Relaxed structures: Pm-3m LaCd(110) on Pm-3m SrHg(110)

1 cell of LaCd(110) on 1 of SrHg(110), with [001] along [001]; the film is strained by +1.1% and +1.1% in the plane and −1.0% along its normal. The learned potential PET-MAD placed the film on the substrate, for up to three pairs of terminations. DFT then relaxed up to 6 Å on each side of the interface, with the rest of the substrate held and the rest of the film rigid, and the same atoms of each slab alone.

The interface (5 Cd, 5 Hg, 5 La and 5 Sr atoms), relaxed in r2SCAN+rVV10:
20
Lattice="3.9486 0 0 0 5.5842 0 0 0 38.4" pbc="T T F"
Sr 3.945 5.582 6.794
Hg 1.966 2.789 6.97
Hg 1.973 0.002 9.562
Sr 0 2.791 9.654
Sr 0 0 12.408
Hg 1.974 2.792 12.408
Hg 1.974 0.001 15.133
Sr 0 2.793 15.17
Sr 3.946 0.003 17.893
Hg 1.972 2.796 18.006
La 3.946 2.797 20.655
Cd 1.971 0.004 20.795
Cd 1.971 2.808 23.418
La 3.944 0.015 23.478
Cd 1.97 0.018 26.209
La 3.945 2.81 26.209
La 3.944 0.016 28.872
Cd 1.972 2.813 29.024
Cd 1.974 0.017 31.524
La 3.943 2.806 31.643

The strained slab of Pm-3m LaCd(110) alone (5 Cd and 5 La atoms), relaxed in r2SCAN+rVV10:
10
Lattice="3.9486 0 0 0 5.5842 0 0 0 24" pbc="T T F"
Cd 1.966 0.02 6.58
La 3.939 2.812 6.619
La 3.94 0.025 9.229
Cd 1.966 2.818 9.248
Cd 1.965 0.026 11.994
La 3.94 2.818 11.994
La 3.939 0.024 14.656
Cd 1.968 2.82 14.808
Cd 1.969 0.025 17.309
La 3.938 2.813 17.427
